Relaxed structures from a DFT study of the etch step (*Si)3Si(OH) + HF(g) → (*Si)2SiF(OH) + *SiH (HF breaking the Si-Si back bond) on Si(111), with one H on each top Si atom

They can include metastable forms, forms that only their symmetry keeps from distorting, and reference structures, such as a clean host or a free molecule. Many lattices were held, and may come from another functional. Learned potentials proposed many of the starting structures, and made any amorphous part.

A slab (1 F, 19 H, 1 O and 54 Si atoms), relaxed in r2SCAN+rVV10 with the first 27 atoms held:
75
Lattice="11.531 0 0 -5.7655 9.9861 0 0 0 25" pbc="T T F"
H 1.922 1.11 6
H 5.765 1.11 6
H 9.609 1.11 6
H 0 4.438 6
H 3.844 4.438 6
H 7.687 4.438 6
H -1.922 7.767 6
H 1.922 7.767 6
H 5.766 7.767 6
Si 1.922 1.11 7.496
Si 5.765 1.11 7.496
Si 9.609 1.11 7.496
Si 0 4.438 7.496
Si 3.844 4.438 7.496
Si 7.687 4.438 7.496
Si -1.922 7.767 7.496
Si 1.922 7.767 7.496
Si 5.766 7.767 7.496
Si 0 0 8.28
Si 3.844 0 8.28
Si 7.687 0 8.28
Si -1.922 3.329 8.28
Si 1.922 3.329 8.28
Si 5.766 3.329 8.28
Si -3.844 6.657 8.28
Si 0 6.657 8.28
Si 3.844 6.657 8.28
Si 0 0 10.628
Si 3.843 0.001 10.628
Si -1.92 3.327 10.628
Si 1.922 3.327 10.628
Si 5.765 3.327 10.628
Si 0.003 6.659 10.625
Si 3.845 6.658 10.629
Si 7.685 6.658 10.629
Si 1.923 9.984 10.629
Si 0.002 2.218 11.416
Si 3.844 2.22 11.416
Si 7.689 2.217 11.413
Si -1.92 5.549 11.403
Si 1.924 5.546 11.409
Si 5.764 5.544 11.417
Si -3.844 8.877 11.415
Si 0 8.877 11.413
Si 3.846 8.876 11.418
Si -1.904 5.556 13.75
Si 0.004 2.218 13.767
Si 3.843 2.229 13.767
Si 7.688 2.204 13.765
Si 5.744 5.548 13.772
Si 1.919 5.551 13.758
Si -3.846 8.879 13.765
Si 0.003 8.876 13.762
Si 3.843 8.873 13.77
Si 1.927 1.11 14.53
Si 5.758 1.105 14.526
Si 9.616 1.107 14.529
Si 0.004 4.437 14.527
Si 7.697 4.443 14.467
Si -1.922 7.771 14.521
Si 1.92 7.765 14.531
Si 5.769 7.768 14.532
Si 3.818 4.443 14.567
H 1.924 1.103 16.024
H 5.767 1.093 16.019
H 9.61 1.112 16.025
H -0.011 4.447 16.02
H 7.776 4.473 15.98
H -1.92 7.758 16.016
H 1.913 7.767 16.024
H 5.774 7.77 16.027
O 3.686 4.512 16.208
H 4.418 4.157 16.737
H 6.701 3.89 16.905
F 5.994 3.579 17.444

A slab (1 F, 19 H, 1 O and 54 Si atoms), relaxed in r2SCAN+rVV10 with the first 27 atoms held:
75
Lattice="11.531 0 0 -5.7655 9.9861 0 0 0 25" pbc="T T F"
H 1.922 1.11 6
H 5.765 1.11 6
H 9.609 1.11 6
H 0 4.438 6
H 3.844 4.438 6
H 7.687 4.438 6
H -1.922 7.767 6
H 1.922 7.767 6
H 5.766 7.767 6
Si 1.922 1.11 7.496
Si 5.765 1.11 7.496
Si 9.609 1.11 7.496
Si 0 4.438 7.496
Si 3.844 4.438 7.496
Si 7.687 4.438 7.496
Si -1.922 7.767 7.496
Si 1.922 7.767 7.496
Si 5.766 7.767 7.496
Si 0 0 8.28
Si 3.844 0 8.28
Si 7.687 0 8.28
Si -1.922 3.329 8.28
Si 1.922 3.329 8.28
Si 5.766 3.329 8.28
Si -3.844 6.657 8.28
Si 0 6.657 8.28
Si 3.844 6.657 8.28
Si 3.849 0.033 10.644
Si 11.518 0.001 10.627
Si 1.913 3.324 10.646
Si 5.764 3.337 10.629
Si 9.601 3.318 10.627
Si 0.031 6.643 10.646
Si -3.789 6.694 10.579
Si 3.844 6.652 10.631
Si 1.91 9.98 10.629
Si 5.832 5.59 11.288
Si -0.012 2.213 11.433
Si 7.675 2.212 11.414
Si -1.915 5.542 11.385
Si -3.844 8.891 11.389
Si -0.01 8.869 11.42
Si 3.832 8.87 11.415
Si 3.838 2.256 11.481
Si 1.95 5.521 11.493
Si 5.835 5.592 13.591
H 4.535 4.861 13.693
Si -2 5.529 13.719
Si -3.898 8.824 13.725
Si -0.04 2.203 13.788
Si 7.641 2.191 13.764
Si -0.041 8.85 13.771
Si 3.795 8.854 13.766
Si 3.782 2.167 13.861
Si 1.843 5.517 13.879
Si 1.852 1.014 14.533
Si 9.566 1.086 14.53
Si -0.129 4.429 14.545
Si 7.625 4.414 14.495
Si -1.976 7.736 14.505
Si 5.713 7.731 14.497
Si 5.734 1.073 14.557
Si 1.878 7.757 14.566
Si 3.277 4.104 15.124
H 1.834 0.911 16.022
H 9.561 1.084 16.025
H -0.253 4.461 16.028
H 7.599 4.481 15.986
F 4.499 4.706 16.004
H -1.987 7.727 16
H 5.755 7.669 15.988
H 5.783 1.055 16.052
H 1.887 7.819 16.06
O 2.257 3.622 16.337
H 2.658 3.219 17.113

A slab (1 F, 19 H, 1 O and 54 Si atoms), relaxed in r2SCAN+rVV10 with the first 27 atoms held:
75
Lattice="11.531 0 0 -5.7655 9.9861 0 0 0 25" pbc="T T F"
H 1.922 1.11 6
H 5.765 1.11 6
H 9.609 1.11 6
H 0 4.438 6
H 3.844 4.438 6
H 7.687 4.438 6
H -1.922 7.767 6
H 1.922 7.767 6
H 5.766 7.767 6
Si 1.922 1.11 7.496
Si 5.765 1.11 7.496
Si 9.609 1.11 7.496
Si 0 4.438 7.496
Si 3.844 4.438 7.496
Si 7.687 4.438 7.496
Si -1.922 7.767 7.496
Si 1.922 7.767 7.496
Si 5.766 7.767 7.496
Si 0 0 8.28
Si 3.844 0 8.28
Si 7.687 0 8.28
Si -1.922 3.329 8.28
Si 1.922 3.329 8.28
Si 5.766 3.329 8.28
Si -3.844 6.657 8.28
Si 0 6.657 8.28
Si 3.844 6.657 8.28
Si 0.001 0 10.627
Si -1.92 3.329 10.628
Si 1.92 3.33 10.629
Si 5.769 3.327 10.625
Si -3.84 6.659 10.627
Si 0.003 6.655 10.632
Si 3.842 6.658 10.629
Si -1.921 9.982 10.627
Si 1.922 9.984 10.628
Si 0.001 2.217 11.414
Si 3.845 2.218 11.401
Si 7.691 2.217 11.411
Si -1.92 5.547 11.416
Si 1.926 5.545 11.428
Si 5.767 5.547 11.401
Si -3.844 8.877 11.415
Si 0.001 8.875 11.417
Si 3.846 8.877 11.414
Si 3.839 2.213 13.748
Si 5.768 5.553 13.749
Si -0.002 2.221 13.764
Si 7.69 2.217 13.759
Si -1.919 5.549 13.767
Si 1.909 5.554 13.788
Si -3.845 8.876 13.766
Si 0 8.872 13.768
Si 3.84 8.876 13.763
Si 1.918 1.11 14.524
Si 5.765 1.109 14.514
Si 9.611 1.108 14.526
Si -0.009 4.431 14.546
Si 3.844 4.436 14.503
Si 7.687 4.437 14.514
Si -1.924 7.767 14.53
Si 1.923 7.777 14.546
Si 5.763 7.768 14.525
H 1.929 1.112 16.019
H 5.759 1.124 16.011
H 9.607 1.109 16.02
H -0.027 4.419 16.036
H 7.672 4.434 16.011
H -1.924 7.767 16.024
H 1.925 7.8 16.036
H 5.766 7.759 16.019
O 3.802 4.458 16.192
H 4.521 4.018 16.659
H 2.631 5.143 17.111
F 1.919 5.56 17.573

A slab (1 F, 19 H, 1 O and 54 Si atoms), relaxed in r2SCAN+rVV10 with the first 27 atoms held:
75
Lattice="11.531 0 0 -5.7655 9.9861 0 0 0 25" pbc="T T F"
H 1.922 1.11 6
H 5.765 1.11 6
H 9.609 1.11 6
H 0 4.438 6
H 3.844 4.438 6
H 7.687 4.438 6
H -1.922 7.767 6
H 1.922 7.767 6
H 5.766 7.767 6
Si 1.922 1.11 7.496
Si 5.765 1.11 7.496
Si 9.609 1.11 7.496
Si 0 4.438 7.496
Si 3.844 4.438 7.496
Si 7.687 4.438 7.496
Si -1.922 7.767 7.496
Si 1.922 7.767 7.496
Si 5.766 7.767 7.496
Si 0 0 8.28
Si 3.844 0 8.28
Si 7.687 0 8.28
Si -1.922 3.329 8.28
Si 1.922 3.329 8.28
Si 5.766 3.329 8.28
Si -3.844 6.657 8.28
Si 0 6.657 8.28
Si 3.844 6.657 8.28
Si 3.845 0.001 10.628
Si 7.688 -0.001 10.629
Si 1.924 3.327 10.628
Si 5.766 3.327 10.627
Si 9.609 3.327 10.628
Si -3.846 6.66 10.625
Si 0.004 6.658 10.628
Si 3.844 6.658 10.629
Si -5.766 9.985 10.628
Si 0.002 2.218 11.414
Si 3.845 2.22 11.416
Si 7.688 2.218 11.416
Si -1.923 5.55 11.402
Si 1.926 5.543 11.417
Si 5.766 5.546 11.407
Si -3.842 8.878 11.414
Si 0.001 8.876 11.414
Si 3.844 8.876 11.418
Si -1.939 5.559 13.749
Si 0.003 2.206 13.767
Si 3.85 2.229 13.767
Si 7.685 2.22 13.766
Si 1.949 5.546 13.773
Si 5.773 5.556 13.754
Si -3.845 8.879 13.763
Si 0.004 8.878 13.764
Si 3.847 8.875 13.769
Si 1.934 1.108 14.529
Si 5.765 1.108 14.529
Si 9.605 1.109 14.528
Si -0.007 4.446 14.466
Si 7.687 4.439 14.526
Si -1.92 7.773 14.522
Si 1.922 7.767 14.529
Si 5.77 7.768 14.531
Si 3.879 4.445 14.566
H 1.926 1.096 16.022
H 5.769 1.101 16.023
H 9.611 1.112 16.023
H -0.09 4.474 15.978
H 7.701 4.45 16.02
H -1.92 7.759 16.017
H 1.918 7.769 16.024
H 5.776 7.766 16.025
O 4.02 4.519 16.206
H 3.288 4.168 16.738
H 0.995 3.898 16.899
F 1.707 3.592 17.433

A slab (1 F, 19 H, 1 O and 54 Si atoms), relaxed in r2SCAN+rVV10 with the first 27 atoms held:
75
Lattice="11.531 0 0 -5.7655 9.9861 0 0 0 25" pbc="T T F"
H 1.922 1.11 6
H 5.765 1.11 6
H 9.609 1.11 6
H 0 4.438 6
H 3.844 4.438 6
H 7.687 4.438 6
H -1.922 7.767 6
H 1.922 7.767 6
H 5.766 7.767 6
Si 1.922 1.11 7.496
Si 5.765 1.11 7.496
Si 9.609 1.11 7.496
Si 0 4.438 7.496
Si 3.844 4.438 7.496
Si 7.687 4.438 7.496
Si -1.922 7.767 7.496
Si 1.922 7.767 7.496
Si 5.766 7.767 7.496
Si 0 0 8.28
Si 3.844 0 8.28
Si 7.687 0 8.28
Si -1.922 3.329 8.28
Si 1.922 3.329 8.28
Si 5.766 3.329 8.28
Si -3.844 6.657 8.28
Si 0 6.657 8.28
Si 3.844 6.657 8.28
Si 3.848 0.036 10.646
Si 11.518 -0.001 10.627
Si 1.913 3.324 10.646
Si 5.762 3.334 10.629
Si 9.601 3.317 10.628
Si 0.029 6.644 10.644
Si -3.786 6.692 10.579
Si 3.847 6.652 10.628
Si 1.91 9.978 10.628
Si 5.835 5.587 11.286
Si -0.012 2.211 11.433
Si 7.674 2.21 11.413
Si -1.913 5.541 11.389
Si -3.843 8.889 11.386
Si -0.012 8.87 11.42
Si 3.832 8.869 11.414
Si 3.835 2.258 11.493
Si 1.949 5.524 11.48
Si 5.834 5.58 13.588
H 4.551 4.819 13.686
Si -1.996 5.526 13.725
Si -3.902 8.816 13.72
Si -0.038 2.192 13.788
Si 7.641 2.185 13.764
Si 3.794 8.85 13.765
Si -0.046 8.852 13.77
Si 3.775 2.162 13.879
Si 1.849 5.517 13.86
Si 1.846 0.999 14.545
Si 9.565 1.082 14.529
Si -0.117 4.425 14.53
Si 7.628 4.408 14.494
Si -1.977 7.734 14.505
Si 5.71 7.719 14.494
Si 5.733 1.072 14.566
Si 1.873 7.755 14.556
Si 3.274 4.11 15.122
H 1.812 0.878 16.029
H 9.56 1.08 16.024
H -0.215 4.461 16.019
H 7.596 4.473 15.985
F 4.411 4.86 16.002
H -1.991 7.728 16
H 5.755 7.663 15.984
H 5.794 1.048 16.059
H 1.883 7.807 16.051
O 2.342 3.468 16.332
H 2.16 4.028 17.092

A slab (1 F, 19 H, 1 O and 54 Si atoms), relaxed in r2SCAN+rVV10 with the first 27 atoms held:
75
Lattice="11.531 0 0 -5.7655 9.9861 0 0 0 25" pbc="T T F"
H 1.922 1.11 6
H 5.765 1.11 6
H 9.609 1.11 6
H 0 4.438 6
H 3.844 4.438 6
H 7.687 4.438 6
H -1.922 7.767 6
H 1.922 7.767 6
H 5.766 7.767 6
Si 1.922 1.11 7.496
Si 5.765 1.11 7.496
Si 9.609 1.11 7.496
Si 0 4.438 7.496
Si 3.844 4.438 7.496
Si 7.687 4.438 7.496
Si -1.922 7.767 7.496
Si 1.922 7.767 7.496
Si 5.766 7.767 7.496
Si 0 0 8.28
Si 3.844 0 8.28
Si 7.687 0 8.28
Si -1.922 3.329 8.28
Si 1.922 3.329 8.28
Si 5.766 3.329 8.28
Si -3.844 6.657 8.28
Si 0 6.657 8.28
Si 3.844 6.657 8.28
Si 3.848 0.033 10.644
Si 11.517 0 10.627
Si 1.913 3.324 10.646
Si 5.763 3.336 10.629
Si 9.6 3.318 10.627
Si 0.031 6.642 10.646
Si -3.789 6.693 10.579
Si 3.844 6.652 10.631
Si 1.91 9.979 10.629
Si 5.832 5.588 11.29
Si -0.013 2.212 11.432
Si 7.674 2.211 11.414
Si -1.915 5.542 11.384
Si -3.844 8.89 11.389
Si -0.011 8.868 11.419
Si 3.831 8.869 11.414
Si 3.837 2.255 11.481
Si 1.949 5.521 11.493
Si 5.83 5.587 13.593
H 4.532 4.854 13.697
Si -2.002 5.526 13.717
Si -3.901 8.82 13.724
Si -0.042 2.201 13.787
Si 7.64 2.188 13.765
Si -0.043 8.848 13.77
Si 3.793 8.852 13.765
Si 3.779 2.166 13.861
Si 1.841 5.516 13.879
Si 1.85 1.011 14.529
Si 9.565 1.084 14.529
Si -0.132 4.428 14.544
Si 7.623 4.411 14.495
Si -1.977 7.733 14.503
Si 5.711 7.727 14.498
Si 5.731 1.07 14.557
Si 1.875 7.756 14.566
Si 3.27 4.101 15.125
H 1.832 0.906 16.018
H 9.563 1.082 16.024
H -0.26 4.46 16.027
H 7.601 4.478 15.986
F 4.487 4.701 16.013
H -1.989 7.723 15.999
H 5.753 7.67 15.989
H 5.781 1.052 16.052
H 1.885 7.82 16.059
O 2.238 3.618 16.327
H 2.624 3.164 17.083

A slab (1 F, 19 H, 1 O and 54 Si atoms), relaxed in r2SCAN+rVV10 with the first 27 atoms held:
75
Lattice="11.531 0 0 -5.7655 9.9861 0 0 0 25" pbc="T T F"
H 1.922 1.11 6
H 5.765 1.11 6
H 9.609 1.11 6
H 0 4.438 6
H 3.844 4.438 6
H 7.687 4.438 6
H -1.922 7.767 6
H 1.922 7.767 6
H 5.766 7.767 6
Si 1.922 1.11 7.496
Si 5.765 1.11 7.496
Si 9.609 1.11 7.496
Si 0 4.438 7.496
Si 3.844 4.438 7.496
Si 7.687 4.438 7.496
Si -1.922 7.767 7.496
Si 1.922 7.767 7.496
Si 5.766 7.767 7.496
Si 0 0 8.28
Si 3.844 0 8.28
Si 7.687 0 8.28
Si -1.922 3.329 8.28
Si 1.922 3.329 8.28
Si 5.766 3.329 8.28
Si -3.844 6.657 8.28
Si 0 6.657 8.28
Si 3.844 6.657 8.28
Si -0.003 0.015 10.625
Si 7.69 0.016 10.627
Si -1.923 3.344 10.629
Si 1.929 3.328 10.629
Si 5.755 3.329 10.629
Si 0.03 6.636 10.648
Si 7.656 6.634 10.647
Si 3.845 6.663 10.645
Si -1.925 9.916 10.579
Si 3.843 2.134 11.285
Si 0 2.237 11.415
Si 7.686 2.238 11.414
Si -1.922 5.563 11.42
Si -3.857 8.868 11.392
Si 0.01 8.871 11.389
Si 3.845 8.892 11.412
Si 1.962 5.533 11.492
Si 5.727 5.534 11.497
Si 3.842 2.16 13.585
H 3.837 3.65 13.662
Si -3.821 8.968 13.728
Si -0.037 8.971 13.726
Si -0.004 2.283 13.767
Si 7.688 2.285 13.765
Si -1.925 5.602 13.771
Si 3.848 8.935 13.76
Si 1.922 5.621 13.88
Si 5.766 5.634 13.884
Si 1.933 1.193 14.498
Si 5.753 1.194 14.498
Si 9.606 1.167 14.524
Si -1.927 7.831 14.512
Si 1.868 7.888 14.488
Si 5.816 7.889 14.525
Si -0.017 4.494 14.567
Si 7.699 4.495 14.568
Si 3.848 5.121 15.183
H 9.606 1.15 16.019
H 2.006 1.184 15.989
H 5.682 1.18 15.988
F 3.913 3.722 15.982
H -1.923 7.847 16.007
H 1.842 7.963 15.988
H 5.851 7.967 16.016
H -0.065 4.453 16.06
H 7.754 4.451 16.06
H 3.48 6.99 16.441
O 3.835 6.099 16.507

A slab (1 F, 19 H, 1 O and 54 Si atoms), relaxed in r2SCAN+rVV10 with the first 27 atoms held:
75
Lattice="11.531 0 0 -5.7655 9.9861 0 0 0 25" pbc="T T F"
H 1.922 1.11 6
H 5.766 1.11 6
H 9.609 1.11 6
H 0 4.438 6
H 3.844 4.438 6
H 7.687 4.438 6
H -1.922 7.767 6
H 1.922 7.767 6
H 5.766 7.767 6
Si 1.922 1.11 7.496
Si 5.766 1.11 7.496
Si 9.609 1.11 7.496
Si 0 4.438 7.496
Si 3.844 4.438 7.496
Si 7.687 4.438 7.496
Si -1.922 7.767 7.496
Si 1.922 7.767 7.496
Si 5.766 7.767 7.496
Si 0 0 8.28
Si 3.844 0 8.28
Si 7.687 0 8.28
Si -1.922 3.329 8.28
Si 1.922 3.329 8.28
Si 5.766 3.329 8.28
Si -3.844 6.658 8.28
Si 0 6.658 8.28
Si 3.844 6.658 8.28
Si 3.838 0.03 10.644
Si -1.914 3.319 10.627
Si 1.925 3.335 10.629
Si 5.774 3.323 10.645
Si 7.656 6.644 10.646
Si -0.055 6.691 10.579
Si 3.843 6.651 10.631
Si -5.755 9.98 10.628
Si 1.935 9.985 10.628
Si 1.856 5.587 11.29
Si 0.014 2.212 11.413
Si 7.7 2.212 11.432
Si -1.929 5.542 11.385
Si -3.834 8.869 11.421
Si 0.002 8.888 11.389
Si 3.857 8.868 11.413
Si 3.851 2.253 11.479
Si 5.739 5.52 11.491
Si 1.856 5.592 13.593
H 3.156 4.861 13.697
Si -1.84 5.527 13.718
Si 0.057 8.823 13.725
Si 0.047 2.19 13.764
Si 7.73 2.199 13.788
Si -3.802 8.848 13.772
Si 3.895 8.852 13.764
Si 3.907 2.167 13.859
Si 5.851 5.515 13.877
Si 5.837 1.013 14.53
Si 9.656 1.083 14.529
Si 0.066 4.412 14.495
Si 7.823 4.426 14.544
Si -1.865 7.734 14.503
Si 1.977 7.731 14.497
Si 1.956 1.072 14.556
Si 5.812 7.755 14.566
Si 4.422 4.101 15.118
H 5.855 0.907 16.02
H 9.661 1.081 16.025
H 0.09 4.478 15.986
H 7.951 4.46 16.027
F 3.207 4.706 16.005
H -1.852 7.724 15.999
H 1.937 7.672 15.988
H 1.906 1.055 16.051
H 5.803 7.817 16.059
O 5.455 3.616 16.32
H 5.074 3.14 17.065
